Relaxed structures from a DFT study of an N vacancy near the interface of Si3N4 on the polar faces of Al0.25Ga0.75N

They can include metastable forms and reference structures, such as a clean host or a free molecule. Learned potentials proposed many of the starting structures, and made any amorphous part.

A periodic cell (Al20Ga55H21N145Si50, charge +2, net moment 1 μB), relaxed in r2SCAN:
291
Lattice="11.4786 0 0 -0.4415 11.4701 0 -0.3003 -0.2072 23.7841" pbc="T T T"
N 10.238 1.23 0.427
N 0.095 6.626 0.529
N 9.228 4.375 0.597
N 7.019 1.966 0.741
N 6.14 5.014 0.746
N 3.876 2.705 0.832
N 2.16 8.889 0.832
N 10.596 9.683 0.799
N 4.329 11.071 0.755
N 1.667 0.408 0.925
N 0.801 3.518 0.915
N 3.137 5.792 0.89
N 8.346 7.361 0.9
N 5.279 8.036 0.892
N 7.5 10.411 0.978
Ga 8.756 2.486 1.237
Ga 10.175 7.865 1.332
Al 9.276 10.961 1.299
Ga 6.565 0.265 1.411
Ga 3.389 0.883 1.442
Al 0.443 1.654 1.381
Ga 5.732 3.174 1.399
Ga 10.978 4.884 1.404
Ga 7.881 5.56 1.425
Al 4.797 6.265 1.435
Ga 1.845 7.042 1.386
Al 0.875 10.18 1.411
Ga 2.667 4.1 1.503
Ga 7.02 8.62 1.538
Ga 3.937 9.325 1.491
N 8.818 2.511 3.228
N 9.255 10.938 3.209
N 0.384 1.744 3.275
N 5.693 3.313 3.344
N 10.985 4.844 3.302
N 7.859 5.536 3.339
N 10.134 7.84 3.279
N 0.889 10.071 3.314
N 6.554 0.201 3.351
N 3.516 0.949 3.379
N 2.612 4.056 3.421
N 4.848 6.32 3.353
N 1.77 7.101 3.364
N 6.977 8.605 3.438
N 3.925 9.315 3.41
Ga 1.713 0.435 3.934
Ga 10.12 1.235 3.943
Ga 7.024 2.004 3.933
Ga 10.574 9.649 3.927
Ga 3.937 2.742 3.999
Ga 0.831 3.513 3.969
Ga 9.226 4.279 3.954
Al 6.116 5.051 3.965
Al 3.074 5.828 3.952
Ga -0.005 6.608 3.993
Ga 8.361 7.336 3.97
Al 5.243 8.072 4.008
Al 2.165 8.852 3.996
Ga 7.48 10.428 3.962
Ga 4.372 11.137 4.033
N 6.128 5.041 5.847
N 1.713 0.457 5.895
N 10.113 1.225 5.888
N 7.007 1.954 5.894
N 3.917 2.747 5.932
N 0.794 3.542 5.916
N 9.27 4.296 5.895
N 3.02 5.843 5.859
N -0.01 6.556 5.936
N 8.356 7.355 5.901
N 5.211 8.124 5.884
N 2.183 8.849 5.894
N 10.555 9.65 5.873
N 7.441 10.452 5.91
N 4.388 11.125 5.979
Al 6.566 0.209 6.53
Ga 8.778 2.495 6.516
Ga 5.691 3.259 6.536
Ga 2.589 4.048 6.53
Al 11.001 4.8 6.523
Ga 7.891 5.556 6.498
Ga 4.798 6.318 6.523
Al 1.739 7.095 6.499
Ga 10.131 7.871 6.529
Ga 6.995 8.639 6.5
Al 3.913 9.36 6.524
Ga 9.228 10.912 6.54
Ga 3.473 0.96 6.568
Ga 0.402 1.735 6.56
Ga 0.85 10.141 6.553
N 6.546 0.215 8.432
N 11.002 4.791 8.417
N 7.837 5.555 8.433
N 1.736 7.095 8.386
N 6.955 8.623 8.443
N 3.934 9.326 8.414
N 3.434 1.003 8.528
N 0.428 1.699 8.529
N 8.766 2.501 8.455
N 5.643 3.285 8.492
N 2.622 4.006 8.488
N 4.839 6.314 8.479
N 10.118 7.91 8.469
N 0.858 10.192 8.526
N 9.222 10.912 8.49
Ga 9.209 4.312 9.026
Ga -0.03 6.603 9.028
Ga 8.327 7.363 9.015
Al 5.233 8.088 9.033
Ga 10.097 1.233 9.105
Ga 6.987 1.997 9.094
Al 3.91 2.758 9.105
Ga 0.849 3.517 9.132
Al 6.116 5.034 9.053
Ga 3.032 5.815 9.093
Ga 2.164 8.856 9.114
Ga 7.436 10.406 9.078
Ga 4.318 11.133 9.058
Al 1.73 0.455 9.17
Ga 10.568 9.691 9.186
N 6.128 5.007 10.95
N 8.35 7.391 10.927
N 5.214 8.084 10.925
N 10.07 1.295 11.049
N 3.907 2.769 11.012
N 9.194 4.316 10.951
N 2.967 5.841 11.045
N -0.016 6.645 10.952
N 7.428 10.411 11.04
N 4.258 11.05 11.001
N 1.7 0.463 11.109
N 7.033 1.98 11.07
N 0.816 3.496 11.134
N 2.181 8.806 11.086
N 10.561 9.757 11.21
Ga 10.966 4.87 11.518
Ga 6.462 0.164 11.582
Al 8.784 2.577 11.565
Ga 5.674 3.241 11.643
Ga 7.861 5.629 11.568
Ga 4.783 6.27 11.568
Ga 10.105 7.904 11.609
Ga 6.985 8.6 11.564
Al 3.93 9.268 11.603
Ga 3.492 0.976 11.695
Al 0.349 1.709 11.652
Al 1.67 7.07 11.675
Ga 9.127 11.025 11.739
Ga 2.598 4.059 11.777
Ga 0.942 10.12 11.857
H 0.216 1.5 13.23
H 3.842 1.179 13.315
N 6.038 -0.034 13.407
N 8.923 2.941 13.372
N 10.777 5.205 13.452
N 8.06 5.784 13.487
N 4.985 6.105 13.482
N 9.997 7.82 13.512
N 6.973 8.289 13.463
N 1.389 7.15 13.557
N 4.051 8.692 13.563
N 5.534 3.159 13.748
N 2.921 4.266 13.664
N 8.973 -0.005 13.789
N 1.568 9.842 13.816
H -0.04 4.524 13.855
Si 9.121 4.565 13.901
H 4.262 9.635 13.934
H 6.502 3.389 13.997
Si 8.394 7.419 14.001
Si 5.483 7.616 14.042
Si -0.215 6.832 14.124
Si 4.515 4.654 14.235
H 0.405 2.621 14.256
Si 2.373 8.354 14.297
H 9.264 10.965 14.337
Si 5.497 1.324 14.392
Si 8.77 1.712 14.539
Si 6.905 11.189 14.461
N 0.501 3.359 14.974
N 7.183 1.386 15.105
Si 2.116 3.881 15.1
Si 0.874 10.61 15.101
N 1.471 0.813 15.38
N 10.647 10.615 15.548
N 9.152 4.311 15.571
N 8.467 7.868 15.721
N 4.589 0.462 15.783
N 10.027 1.804 15.753
N 3.283 2.747 15.754
N 5.69 7.657 15.768
N 6.555 10.192 15.782
N -0.391 6.769 15.905
Si 10.556 3.418 15.958
N 4.614 4.844 15.997
N 2.785 8.05 16.003
Si -0.157 0.791 16.12
Si 2.949 1.182 16.184
H 9.035 5.129 16.151
N 1.866 5.231 16.23
Si 7.038 8.616 16.277
Si 4.354 7.959 16.71
Si 9.806 7.586 16.753
N 1.295 10.068 16.758
Si 5.241 10.887 16.754
H 6.283 2.115 16.874
Si 4.402 3.361 16.902
Si 0.425 5.653 17.013
Si 3.336 5.411 17.057
Si -0.36 10.196 17.162
N 10.958 4.137 17.442
Si 2.506 9.182 17.424
N 4.241 9.582 17.391
N 5.582 2.373 17.579
H 6.744 6.276 17.629
N 2.488 1.4 17.836
N 10.394 8.862 17.828
N -0.177 0.316 17.858
N 9.387 6.421 17.941
N 3.987 6.728 17.94
N 6.868 0.173 18.009
N 7.142 8.828 17.99
N 3.313 4.054 18.13
H 1.953 0.64 18.231
H 8.547 1.898 18.609
Si 7.852 6.035 18.561
N 0.648 6.426 18.61
Si 9.698 3.811 18.661
Si 7.412 10.42 18.697
Si 2.42 2.784 18.852
N 8.021 4.36 18.884
Si 5.896 1.3 18.959
N 9.469 2.127 18.977
N 2.059 8.81 19.149
Si 10.355 0.667 19.279
Si 10.506 6.408 19.263
N 9.019 10.635 19.361
Si 10.162 9.255 19.517
Si 4.453 6.479 19.587
Si 6.604 8.219 19.55
N 4.939 0.022 19.762
N 0.905 2.813 19.843
Si 1.651 7.226 19.776
N 10.354 4.821 19.906
N 5.321 4.988 19.989
N 3.519 2.425 20.114
N 7.518 6.876 20.067
N 4.98 8.045 20.059
N 6.663 9.855 20.14
N 6.206 2.536 20.186
Si 6.987 4.061 20.203
N 9.955 7.719 20.195
N 2.143 0.259 20.387
Si 1.751 10.02 20.442
N 0.013 9.803 20.519
Si 3.741 0.812 20.636
Si 4.729 3.457 20.579
Si 4.818 9.832 20.617
Si -0.053 3.913 20.76
N 10.966 0.805 21.048
Si 1.101 1.451 20.988
H -0.371 10.582 21.066
Si 8.71 7.391 21.319
N 0.824 7.247 21.387
H 0.408 8.192 21.376
N 3.182 9.848 21.497
Si 7.273 10.141 21.75
N 7.373 4.33 21.931
N 8.356 0.319 22.016
N 0.646 4.751 22.108
N 8.211 8.779 22.121
N 10.27 3.052 22.183
N 9.563 6.075 22.238
N 5.554 10.187 22.225
N 4.102 0.944 22.307
N 4.5 3.695 22.267
H 7.577 0.832 22.45
Si 9.832 1.19 22.367
N 1.699 2.248 22.427
H 5.538 6.145 22.377
Si -0.132 6.23 22.521
Si 8.96 4.46 22.637
Si 5.791 4.749 22.787
Si 4.071 10.829 22.795
Si 3.471 2.409 22.9
Si 0.513 3.32 23.029
H 1.944 8.661 23.597
H 10.259 9.452 23.558
H 7.982 7.311 23.676
H 5.005 7.891 23.655
H 7.007 10.072 23.78

A periodic cell (Al20Ga55H21N145Si50, net moment 1 μB), relaxed in r2SCAN:
291
Lattice="11.4786 0 0 -0.4415 11.4701 0 -0.3003 -0.2072 23.7841" pbc="T T T"
H 7.26 10.281 0.018
N 10.18 1.148 0.503
N 0.019 6.586 0.595
N 9.146 4.379 0.682
N 6.975 1.959 0.78
N 3.814 2.698 0.833
N 6.074 5.011 0.772
N 2.107 8.866 0.842
N 10.547 9.643 0.83
N 4.289 11.058 0.752
N 0.71 3.451 0.904
N 3.076 5.773 0.943
N 8.285 7.347 0.927
N 5.221 8.018 0.908
N 1.62 0.382 0.961
N 7.449 10.393 1.004
Ga 8.729 2.465 1.244
Ga 10.121 7.826 1.35
Al 9.231 10.928 1.325
Ga 6.521 0.255 1.415
Ga 3.346 0.873 1.426
Al 0.379 1.619 1.401
Ga 5.672 3.169 1.391
Ga 10.922 4.831 1.424
Ga 1.776 7.02 1.391
Al 0.824 10.153 1.419
Ga 2.554 4.065 1.465
Ga 7.818 5.548 1.452
Al 4.739 6.244 1.451
Ga 6.965 8.605 1.542
Ga 3.884 9.315 1.483
N 9.212 10.911 3.24
N 0.344 1.719 3.303
N 8.778 2.493 3.256
N 10.947 4.82 3.332
N 10.088 7.82 3.304
N 0.849 10.049 3.329
N 6.515 0.187 3.364
N 3.481 0.935 3.377
N 5.649 3.304 3.353
N 2.56 4.035 3.412
N 7.812 5.527 3.374
N 4.807 6.309 3.371
N 1.725 7.09 3.382
N 3.885 9.304 3.412
N 6.933 8.591 3.45
Ga 1.679 0.417 3.926
Ga 6.984 1.996 3.927
Al 3.029 5.806 3.932
Ga 10.535 9.627 3.936
Ga 10.078 1.216 3.953
Ga 3.892 2.734 3.986
Ga 0.791 3.492 3.974
Ga 9.185 4.264 3.961
Al 6.073 5.038 3.973
Ga -0.045 6.587 3.998
Ga 8.317 7.323 3.981
Al 5.201 8.06 4.01
Al 2.128 8.836 3.998
Ga 7.439 10.413 3.968
Ga 4.333 11.126 4.029
N 1.69 0.447 5.896
N 10.086 1.216 5.902
N 6.98 1.948 5.899
N 3.889 2.74 5.929
N 0.768 3.532 5.927
N 9.243 4.289 5.909
N 6.099 5.032 5.859
N 2.992 5.83 5.854
N -0.037 6.547 5.947
N 8.328 7.349 5.915
N 5.184 8.118 5.89
N 2.16 8.84 5.899
N 10.53 9.641 5.885
N 7.414 10.445 5.919
N 4.364 11.119 5.981
Al 6.541 0.205 6.528
Ga 8.752 2.49 6.516
Ga 5.662 3.25 6.534
Ga 2.564 4.039 6.526
Al 10.977 4.791 6.525
Ga 7.865 5.548 6.5
Ga 4.768 6.309 6.518
Al 1.717 7.084 6.492
Ga 10.107 7.863 6.532
Ga 6.97 8.634 6.502
Al 3.889 9.357 6.522
Ga 0.827 10.133 6.55
Ga 9.203 10.904 6.543
Ga 3.45 0.954 6.562
Ga 0.379 1.726 6.557
N 6.536 0.218 8.432
N 10.992 4.79 8.42
N 7.825 5.555 8.436
N 1.728 7.091 8.38
N 6.947 8.625 8.446
N 3.926 9.328 8.41
N 3.423 1.002 8.523
N 0.417 1.7 8.526
N 8.755 2.504 8.457
N 5.63 3.285 8.492
N 2.612 4.005 8.486
N 4.828 6.314 8.476
N 10.108 7.909 8.471
N 0.846 10.19 8.52
N 9.211 10.914 8.493
Ga 9.2 4.314 9.028
Ga -0.037 6.603 9.025
Ga 8.319 7.361 9.014
Al 5.226 8.088 9.025
Ga 10.087 1.237 9.105
Ga 6.979 2.001 9.092
Al 3.899 2.757 9.104
Ga 0.842 3.517 9.133
Al 6.107 5.034 9.054
Ga 3.023 5.813 9.091
Ga 2.156 8.855 9.103
Ga 7.427 10.41 9.08
Ga 4.309 11.136 9.059
Al 1.718 0.456 9.161
Ga 10.558 9.691 9.185
N 6.133 5.013 10.949
N -0.008 6.652 10.947
N 8.358 7.394 10.923
N 5.225 8.091 10.911
N 10.073 1.309 11.046
N 3.907 2.774 11.004
N 9.201 4.329 10.95
N 2.973 5.849 11.039
N 7.434 10.425 11.04
N 4.267 11.061 10.998
N 1.69 0.467 11.08
N 7.043 1.996 11.064
N 0.824 3.505 11.134
N 2.19 8.812 11.065
N 10.561 9.763 11.201
Ga 10.975 4.88 11.526
Ga 6.467 0.182 11.58
Al 0.356 1.716 11.647
Al 8.793 2.595 11.572
Ga 5.672 3.243 11.633
Ga 7.867 5.636 11.579
Ga 4.789 6.283 11.564
Ga 10.113 7.91 11.609
Ga 6.997 8.609 11.555
Al 3.939 9.278 11.583
Ga 3.476 0.976 11.709
Al 1.678 7.082 11.669
Ga 9.137 11.04 11.746
Ga 2.611 4.067 11.786
Ga 0.95 10.13 11.837
H 0.228 1.515 13.224
H 3.705 1.139 13.284
N 6.099 0.047 13.413
N 8.956 2.976 13.374
N 7.008 8.312 13.446
N 10.809 5.228 13.453
N 8.087 5.8 13.492
N 5.014 6.137 13.468
N 1.415 7.184 13.542
N 10.023 7.835 13.508
N 4.083 8.734 13.521
N 5.574 3.174 13.739
N 2.957 4.3 13.661
N 9.034 0.035 13.777
N 1.573 9.878 13.758
H -0.011 4.549 13.871
Si 9.159 4.596 13.923
H 4.291 9.671 13.908
H 6.547 3.43 13.951
Si 8.422 7.439 14.009
Si 5.513 7.652 14.031
Si -0.181 6.858 14.135
Si 4.553 4.685 14.231
H 0.448 2.671 14.296
Si 2.403 8.399 14.269
H 9.328 11.012 14.343
Si 5.622 1.385 14.444
Si 6.976 11.224 14.455
Si 8.85 1.754 14.552
N 0.546 3.42 14.994
Si 0.863 10.657 15.033
N 7.273 1.421 15.133
Si 2.163 3.935 15.118
N 1.515 0.852 15.35
N 10.645 10.689 15.508
N 9.2 4.35 15.591
N 3.335 2.78 15.738
N 5.732 7.7 15.739
N 8.502 7.875 15.722
N 4.678 0.525 15.763
N 10.091 1.865 15.763
N 6.646 10.232 15.775
N -0.344 6.798 15.901
N 2.855 8.135 15.944
Si 10.612 3.483 16.015
N 4.686 4.863 15.974
Si -0.104 0.841 16.134
Si 3.01 1.208 16.142
H 9.045 5.15 16.189
N 1.942 5.292 16.23
Si 7.08 8.638 16.28
N 1.28 10.066 16.632
Si 4.4 7.98 16.705
Si 9.846 7.593 16.76
Si 5.339 10.947 16.752
H 6.382 2.164 16.916
Si 4.472 3.386 16.887
Si 3.421 5.449 17.06
Si 0.513 5.735 17.056
Si -0.348 10.221 17.119
Si 2.582 9.321 17.3
N 4.314 9.649 17.307
N 11.041 4.194 17.479
N 5.653 2.413 17.59
H 6.858 6.217 17.632
N -0.134 0.33 17.849
N 2.597 1.371 17.8
N 10.398 8.901 17.796
N 4.068 6.769 17.909
N 6.915 0.202 18.03
N 9.463 6.459 17.974
N 7.149 8.847 17.987
N 3.385 4.064 18.097
H 2.105 0.602 18.232
H 8.688 2 18.47
Si 7.945 6.048 18.608
N 0.752 6.603 18.584
Si 7.445 10.428 18.723
Si 2.541 2.759 18.817
Si 9.887 3.854 18.837
Si 5.942 1.341 18.999
N 9.558 2.16 18.975
N 2.253 9.157 18.981
N 8.189 4.417 19.052
Si 10.384 0.683 19.288
Si 10.629 6.473 19.283
N 9.057 10.643 19.356
Si 6.587 8.218 19.542
Si 10.201 9.256 19.498
Si 4.275 6.534 19.647
N 4.991 0.044 19.79
N 1.073 2.869 19.791
N 10.638 4.884 19.967
N 5.337 5.03 20.023
N 4.964 8.09 20.043
N 3.641 2.418 20.069
Si 1.821 6.368 20.095
N 7.535 6.913 20.074
N 6.277 2.576 20.213
N 9.99 7.748 20.232
N 6.693 9.849 20.154
Si 7.011 4.13 20.253
N 2.156 0.323 20.393
N 0.094 9.801 20.421
Si 1.809 10.083 20.369
Si 0.737 4.424 20.513
Si 3.767 0.826 20.646
Si 4.779 3.49 20.594
Si 4.836 9.836 20.619
Si 1.089 1.521 20.948
N 10.965 0.846 21.038
H -0.272 10.607 20.953
Si 8.724 7.381 21.334
H 0.558 8.049 21.317
N 0.861 7.092 21.5
N 3.193 9.878 21.472
Si 7.277 10.111 21.774
N 8.34 0.286 22.024
N 7.311 4.359 22.004
N 8.212 8.757 22.167
N 5.552 10.185 22.242
N 4.082 0.961 22.329
N 4.449 3.703 22.278
N 0.58 4.684 22.251
N 9.51 6.027 22.266
H 7.537 0.824 22.369
Si 9.777 1.2 22.395
N 1.624 2.247 22.426
N 10.031 2.952 22.412
H 5.453 6.171 22.431
Si -0.202 6.161 22.579
Si 8.916 4.379 22.686
Si 5.736 4.768 22.803
Si 4.058 10.836 22.783
Si 3.394 2.421 22.892
Si 0.287 3.226 22.978
H 1.878 8.629 23.604
H 10.19 9.413 23.589
H 7.939 7.28 23.698
H 4.954 7.863 23.671

A periodic cell (Al20Ga55H21N145Si50, charge +3), relaxed in r2SCAN:
291
Lattice="11.4786 0 0 -0.4415 11.4701 0 -0.3003 -0.2072 23.7841" pbc="T T T"
N 10.246 1.233 0.426
N 0.099 6.631 0.534
N 9.237 4.376 0.6
N 7.027 1.966 0.732
N 6.152 5.014 0.738
N 3.888 2.711 0.826
N 2.167 8.892 0.834
N 10.602 9.686 0.799
N 4.337 11.073 0.751
N 1.675 0.412 0.911
N 0.81 3.526 0.912
N 3.143 5.794 0.875
N 8.353 7.364 0.901
N 5.285 8.038 0.889
N 7.509 10.41 0.975
Ga 8.759 2.486 1.248
Ga 10.177 7.873 1.347
Al 9.283 10.963 1.308
Ga 6.576 0.267 1.415
Ga 3.394 0.887 1.444
Al 0.453 1.657 1.382
Ga 5.744 3.173 1.405
Ga 10.983 4.881 1.417
Ga 7.889 5.563 1.432
Al 4.802 6.267 1.434
Ga 1.857 7.045 1.393
Al 0.883 10.187 1.414
Ga 2.679 4.107 1.508
Ga 7.024 8.621 1.544
Ga 3.945 9.327 1.497
N 8.822 2.514 3.23
N 9.259 10.94 3.212
N 0.391 1.746 3.273
N 5.699 3.315 3.344
N 10.99 4.846 3.308
N 7.863 5.539 3.341
N 4.851 6.321 3.349
N 10.138 7.843 3.285
N 0.894 10.076 3.314
N 6.559 0.203 3.351
N 3.521 0.952 3.377
N 2.619 4.059 3.421
N 1.775 7.103 3.364
N 6.981 8.607 3.44
N 3.93 9.318 3.411
Ga 1.719 0.438 3.941
Ga 10.126 1.238 3.948
Ga 7.028 2.006 3.94
Ga 10.58 9.654 3.934
Ga 3.943 2.745 4.003
Ga 0.838 3.514 3.975
Ga 9.229 4.281 3.961
Al 6.119 5.054 3.968
Al 3.079 5.831 3.959
Ga 0.001 6.61 4
Ga 8.364 7.338 3.978
Al 5.246 8.073 4.012
Al 2.169 8.855 3.999
Ga 7.484 10.431 3.969
Ga 4.376 11.14 4.036
N 6.129 5.043 5.849
N 1.716 0.46 5.898
N 10.116 1.228 5.89
N 7.009 1.956 5.898
N 3.919 2.75 5.934
N 0.797 3.544 5.919
N 9.272 4.298 5.899
N 3.022 5.845 5.863
N -0.008 6.559 5.939
N 8.357 7.357 5.905
N 5.212 8.126 5.886
N 2.184 8.851 5.895
N 10.558 9.653 5.877
N 7.442 10.454 5.912
N 4.39 11.128 5.981
Al 6.567 0.211 6.533
Ga 8.78 2.497 6.519
Ga 5.692 3.262 6.54
Ga 2.591 4.05 6.534
Al 11.003 4.802 6.526
Ga 7.892 5.558 6.503
Ga 4.8 6.321 6.527
Al 1.742 7.097 6.504
Ga 10.133 7.874 6.533
Ga 6.996 8.641 6.504
Al 3.914 9.363 6.526
Ga 9.23 10.915 6.543
Ga 3.476 0.964 6.571
Ga 0.404 1.738 6.564
Ga 0.853 10.144 6.557
N 6.546 0.217 8.435
N 11.002 4.793 8.421
N 7.836 5.558 8.436
N 1.736 7.098 8.39
N 6.954 8.625 8.447
N 3.933 9.329 8.416
N 3.433 1.006 8.532
N 0.428 1.701 8.533
N 8.765 2.503 8.458
N 5.642 3.288 8.496
N 2.621 4.008 8.492
N 4.838 6.317 8.482
N 10.117 7.912 8.473
N 0.859 10.195 8.531
N 9.221 10.915 8.492
Ga 9.207 4.314 9.027
Ga -0.031 6.606 9.029
Ga 8.325 7.366 9.016
Al 5.232 8.09 9.035
Ga 10.096 1.236 9.106
Ga 6.986 1.999 9.095
Al 3.91 2.762 9.107
Ga 0.849 3.519 9.133
Al 6.115 5.036 9.055
Ga 3.031 5.817 9.095
Ga 2.164 8.858 9.115
Ga 7.435 10.407 9.077
Ga 4.318 11.135 9.056
Al 1.729 0.459 9.172
Ga 10.567 9.693 9.184
N 8.345 7.395 10.931
N 5.209 8.087 10.93
N 3.905 2.773 11.019
N 9.189 4.317 10.953
N 6.124 5.011 10.952
N 2.965 5.843 11.049
N -0.019 6.647 10.955
N 7.425 10.412 11.04
N 4.254 11.052 11.002
N 1.699 0.467 11.118
N 10.069 1.297 11.052
N 7.029 1.981 11.074
N 0.813 3.499 11.137
N 2.179 8.807 11.091
N 10.559 9.759 11.211
Ga 10.961 4.872 11.513
Ga 6.46 0.164 11.578
Al 8.78 2.577 11.564
Ga 5.674 3.247 11.645
Ga 7.857 5.631 11.562
Ga 4.78 6.272 11.569
Ga 10.101 7.908 11.604
Ga 6.978 8.603 11.565
Al 3.927 9.271 11.604
Ga 3.495 0.979 11.681
Al 0.345 1.714 11.655
Al 1.667 7.07 11.674
Ga 9.123 11.027 11.733
Ga 2.592 4.063 11.778
Ga 0.938 10.121 11.848
H 0.208 1.512 13.236
H 3.884 1.2 13.333
N 6.023 -0.05 13.401
N 8.914 2.94 13.374
N 10.768 5.205 13.452
N 8.052 5.786 13.485
N 4.977 6.105 13.489
N 9.99 7.823 13.511
N 6.961 8.291 13.469
N 1.384 7.144 13.563
N 4.044 8.688 13.578
N 2.91 4.27 13.672
N 8.958 -0.004 13.79
N 5.524 3.167 13.75
H -0.045 4.527 13.848
N 1.567 9.837 13.819
Si 9.11 4.565 13.895
H 4.255 9.636 13.938
H 6.492 3.391 14.005
Si 8.385 7.42 13.99
Si 5.475 7.613 14.048
Si -0.225 6.831 14.114
H 0.398 2.628 14.25
Si 4.507 4.655 14.235
Si 2.368 8.348 14.295
H 9.248 10.965 14.334
Si 5.458 1.315 14.363
Si 8.748 1.71 14.536
Si 6.888 11.19 14.455
N 0.494 3.357 14.979
N 7.158 1.383 15.096
Si 2.108 3.88 15.103
Si 0.86 10.611 15.089
N 1.458 0.811 15.378
N 10.633 10.614 15.542
N 9.142 4.312 15.568
N 8.455 7.876 15.71
N 4.566 0.45 15.783
N 10.008 1.802 15.758
N 3.273 2.744 15.758
N 5.684 7.644 15.786
N 6.535 10.188 15.775
Si 10.542 3.414 15.947
N -0.405 6.769 15.906
N 4.602 4.846 16.006
N 2.78 8.031 16.021
Si -0.171 0.791 16.111
H 9.03 5.134 16.143
Si 2.935 1.179 16.184
N 1.853 5.229 16.252
Si 7.03 8.621 16.268
Si 9.785 7.588 16.737
Si 4.349 7.948 16.725
N 1.28 10.064 16.747
Si 5.225 10.886 16.739
H 6.268 2.107 16.858
Si 4.395 3.356 16.899
Si 0.396 5.645 16.994
Si 3.325 5.398 17.073
Si -0.374 10.194 17.15
N 10.943 4.136 17.437
Si 2.503 9.189 17.389
N 4.233 9.574 17.404
N 5.576 2.369 17.574
H 6.657 6.257 17.666
N 2.467 1.397 17.837
N 10.386 8.853 17.823
N -0.183 0.308 17.855
N 9.327 6.41 17.907
N 6.863 0.172 17.991
N 3.982 6.706 17.985
N 7.16 8.835 17.987
N 3.315 4.047 18.141
H 1.897 0.651 18.208
H 8.568 1.852 18.523
Si 7.812 6.002 18.548
Si 9.686 3.778 18.641
N 0.571 6.423 18.625
Si 7.414 10.436 18.678
Si 5.894 1.288 18.94
Si 2.416 2.779 18.853
N 8.008 4.33 18.854
N 9.453 2.102 18.968
N 2.032 8.828 19.139
Si 10.403 6.361 19.239
Si 10.362 0.662 19.283
N 9.016 10.635 19.36
Si 4.795 6.449 19.46
Si 10.139 9.257 19.502
Si 6.656 8.253 19.559
N 4.929 0.015 19.744
Si 1.266 7.452 19.746
N 0.898 2.821 19.845
N 10.308 4.791 19.902
N 5.401 4.934 19.961
N 3.532 2.423 20.102
N 7.523 6.865 20.054
N 5.027 8.014 20.064
N 6.665 9.885 20.13
N 6.225 2.486 20.19
Si 7.037 3.985 20.209
N 9.952 7.706 20.175
N 2.141 0.281 20.393
Si 1.755 10.062 20.446
N 0.014 9.807 20.491
Si 3.746 0.815 20.635
Si 4.758 3.426 20.57
Si 4.827 9.86 20.605
Si -0.077 3.908 20.763
Si 1.097 1.467 20.996
N 10.968 0.802 21.05
H -0.386 10.562 21.068
Si 8.714 7.384 21.326
N 0.837 7.285 21.439
N 3.188 9.856 21.477
H 0.543 8.254 21.612
Si 7.276 10.158 21.747
N 7.399 4.294 21.922
N 8.36 0.325 22.023
N 0.635 4.766 22.091
N 8.211 8.784 22.09
N 10.281 3.053 22.18
N 4.521 3.696 22.246
N 9.561 6.072 22.235
N 5.556 10.19 22.212
N 4.112 0.949 22.3
H 5.584 6.13 22.347
Si 9.839 1.188 22.38
N 1.714 2.267 22.421
H 7.586 0.836 22.47
Si -0.151 6.223 22.549
Si 8.972 4.445 22.645
Si 5.814 4.738 22.785
Si 4.08 10.837 22.799
Si 3.484 2.416 22.899
Si 0.53 3.336 23.03
H 1.965 8.666 23.601
H 10.262 9.458 23.56
H 7.985 7.306 23.678
H 5.011 7.895 23.653
H 7.021 10.068 23.778
